Relaxed structures: P-6m2 NbN(10-11) on R-3m Bi2Te2Se(0001)

6 cells of NbN(10-11) on 4 of Bi2Te2Se(0001), with [10-1-2] along [10-10]; the film is strained by −2.6% and −3.0% in the plane and +1.5% along its normal. The learned potential PET-MAD placed the film on the substrate, for up to three pairs of terminations. DFT then relaxed up to 6 Å on each side of the interface, with the rest of the substrate held and the rest of the film rigid, and the same atoms of each slab alone.

The interface (24 Bi, 42 N, 42 Nb, 12 Se and 24 Te atoms), relaxed in r2SCAN+rVV10:
144
Lattice="0 7.4588 0 -8.6126 0 0 0 0 56" pbc="T T F"
Te -8.604 0.005 6.825
Te -4.298 0.005 6.825
Te -6.451 3.734 6.825
Te -2.145 3.734 6.825
Bi -6.453 1.248 8.58
Bi -2.147 1.248 8.58
Bi -8.606 4.977 8.58
Bi -4.3 4.977 8.58
Se -8.608 2.49 10.431
Se -4.302 2.49 10.431
Se -6.455 6.219 10.431
Se -2.148 6.219 10.431
Bi -4.306 0 12.268
Bi 0 0 12.268
Bi -6.46 3.729 12.268
Bi -2.153 3.729 12.268
Te -6.46 1.243 14.027
Te -2.153 1.243 14.027
Te -4.306 4.973 14.027
Te 0 4.973 14.027
Te -4.306 2.486 17.131
Te 0 2.486 17.131
Te -6.46 6.216 17.131
Te -2.153 6.216 17.131
Bi -4.306 0 18.89
Bi 0 0 18.89
Bi -6.46 3.729 18.89
Bi -2.153 3.729 18.89
Se -6.46 1.243 20.736
Se -2.153 1.243 20.736
Se -4.306 4.973 20.736
Se 0 4.973 20.736
Bi -4.306 2.486 22.583
Bi 0 2.486 22.583
Bi -6.46 6.216 22.583
Bi -2.153 6.216 22.583
Te -4.306 0 24.341
Te 0 0 24.341
Te -6.46 3.729 24.341
Te -2.153 3.729 24.341
Te -6.46 1.243 27.446
Te -2.153 1.243 27.446
Te -4.306 4.973 27.446
Te 0 4.973 27.446
Bi -4.306 2.486 29.204
Bi 0 2.486 29.204
Bi -6.46 6.216 29.204
Bi -2.153 6.216 29.204
Se -6.495 3.656 31.045
Se -8.571 7.388 31.044
Se -4.301 0.078 31.201
Se -2.162 3.814 31.207
Bi -6.454 1.249 32.841
Bi -2.064 1.275 32.844
Bi -8.61 4.978 32.841
Bi -4.385 5.004 32.847
Te -4.237 2.502 34.628
Te -2.207 6.234 34.627
Te -8.467 2.632 34.846
Te -6.588 6.364 34.853
Nb -6.777 2.338 37.361
Nb -3.925 2.336 37.389
Nb -1.078 2.327 37.376
Nb -8.241 6.066 37.36
Nb -5.324 6.056 37.376
Nb -2.479 6.065 37.39
N -8.232 0.698 37.767
N -5.346 0.707 37.773
N -2.486 0.708 37.776
N -6.785 4.426 37.766
N -3.918 4.437 37.776
N -1.058 4.436 37.773
Nb -6.789 0.245 39.302
Nb -3.92 0.249 39.324
Nb -1.048 0.249 39.319
Nb -8.227 3.975 39.303
Nb -5.356 3.977 39.318
Nb -2.484 3.978 39.324
N -6.791 2.374 39.613
N -1.049 2.377 39.638
N -8.225 6.104 39.614
N -5.354 6.106 39.635
N -3.918 2.375 39.663
N -2.485 6.104 39.663
Nb -8.225 1.905 41.262
Nb -5.354 1.904 41.268
Nb -2.485 1.903 41.272
Nb -6.791 5.634 41.262
Nb -3.918 5.633 41.272
Nb -1.049 5.634 41.268
N -6.791 0.308 41.577
N -3.921 0.308 41.588
N -1.046 0.308 41.583
N -8.225 4.038 41.577
N -5.358 4.037 41.583
N -2.482 4.037 41.588
Nb -6.79 3.55 43.206
Nb -3.919 3.55 43.206
Nb -1.048 3.55 43.206
Nb -8.226 7.279 43.206
Nb -5.355 7.279 43.206
Nb -2.484 7.279 43.206
N -8.226 1.956 43.528
N -5.355 1.956 43.528
N -2.484 1.956 43.528
N -6.79 5.686 43.528
N -3.919 5.686 43.528
N -1.048 5.686 43.528
Nb -6.79 1.466 45.139
Nb -3.919 1.466 45.139
Nb -1.048 1.466 45.139
Nb -8.225 5.196 45.139
Nb -5.354 5.196 45.139
Nb -2.483 5.196 45.139
N -6.791 3.605 45.458
N -3.92 3.605 45.458
N -1.049 3.605 45.458
N -8.226 7.335 45.458
N -5.356 7.335 45.458
N -2.485 7.335 45.458
Nb -8.224 3.118 47.091
Nb -5.354 3.118 47.091
Nb -2.483 3.118 47.091
Nb -6.789 6.848 47.091
Nb -3.918 6.848 47.091
Nb -1.047 6.848 47.091
N -6.787 1.514 47.391
N -3.917 1.514 47.391
N -1.046 1.514 47.391
N -8.223 5.244 47.391
N -5.352 5.244 47.391
N -2.481 5.244 47.391
Nb -8.219 1 49.002
Nb -5.348 1 49.002
Nb -2.477 1 49.002
Nb -6.784 4.729 49.002
Nb -3.913 4.729 49.002
Nb -1.042 4.729 49.002
N -8.225 3.232 49.249
N -5.354 3.232 49.249
N -2.483 3.232 49.249
N -6.789 6.961 49.249
N -3.918 6.961 49.249
N -1.047 6.961 49.249

The strained slab of P-6m2 NbN(10-11) alone (42 N and 42 Nb atoms), relaxed in r2SCAN+rVV10:
84
Lattice="0 7.4588 0 -8.6126 0 0 0 0 25.6" pbc="T T F"
Nb -6.786 2.338 6.83
Nb -3.915 2.338 6.83
Nb -1.044 2.338 6.83
Nb -8.221 6.068 6.83
Nb -5.35 6.068 6.83
Nb -2.479 6.068 6.83
N -8.221 0.69 7.214
N -5.35 0.69 7.215
N -2.479 0.69 7.214
N -6.786 4.42 7.215
N -3.915 4.42 7.215
N -1.044 4.42 7.214
Nb -6.786 0.232 8.77
Nb -3.915 0.232 8.77
Nb -1.044 0.232 8.77
Nb -8.221 3.961 8.77
Nb -5.35 3.961 8.77
Nb -2.479 3.961 8.77
N -6.786 2.361 9.069
N -3.915 2.361 9.069
N -1.044 2.361 9.069
N -8.221 6.091 9.069
N -5.35 6.091 9.069
N -2.479 6.091 9.069
Nb -8.221 1.892 10.711
Nb -5.35 1.892 10.711
Nb -2.479 1.892 10.711
Nb -6.786 5.621 10.711
Nb -3.915 5.621 10.711
Nb -1.044 5.621 10.711
N -6.786 0.295 11.03
N -3.915 0.295 11.03
N -1.044 0.295 11.03
N -8.221 4.024 11.03
N -5.35 4.024 11.03
N -2.479 4.024 11.03
Nb -6.786 3.536 12.653
Nb -3.915 3.536 12.653
Nb -1.044 3.536 12.653
Nb -8.221 7.265 12.653
Nb -5.35 7.265 12.653
Nb -2.479 7.265 12.653
N -8.221 1.943 12.975
N -5.35 1.943 12.975
N -2.479 1.943 12.975
N -6.786 5.672 12.975
N -3.915 5.672 12.975
N -1.044 5.672 12.975
Nb -6.785 1.453 14.586
Nb -3.914 1.453 14.586
Nb -1.044 1.453 14.586
Nb -8.221 5.182 14.586
Nb -5.35 5.182 14.586
Nb -2.479 5.182 14.586
N -6.787 3.591 14.905
N -3.916 3.591 14.905
N -1.045 3.591 14.905
N -8.222 7.321 14.905
N -5.351 7.321 14.905
N -2.48 7.321 14.905
Nb -8.22 3.104 16.538
Nb -5.349 3.104 16.538
Nb -2.478 3.104 16.538
Nb -6.785 6.834 16.538
Nb -3.914 6.834 16.538
Nb -1.043 6.834 16.538
N -6.783 1.501 16.838
N -3.912 1.501 16.838
N -1.041 1.501 16.838
N -8.218 5.23 16.838
N -5.348 5.23 16.838
N -2.477 5.23 16.838
Nb -8.215 0.986 18.449
Nb -5.344 0.986 18.449
Nb -2.473 0.986 18.449
Nb -6.779 4.715 18.449
Nb -3.908 4.715 18.449
Nb -1.037 4.715 18.449
N -8.22 3.218 18.696
N -5.349 3.218 18.696
N -2.478 3.218 18.696
N -6.785 6.947 18.696
N -3.914 6.947 18.696
N -1.043 6.947 18.696
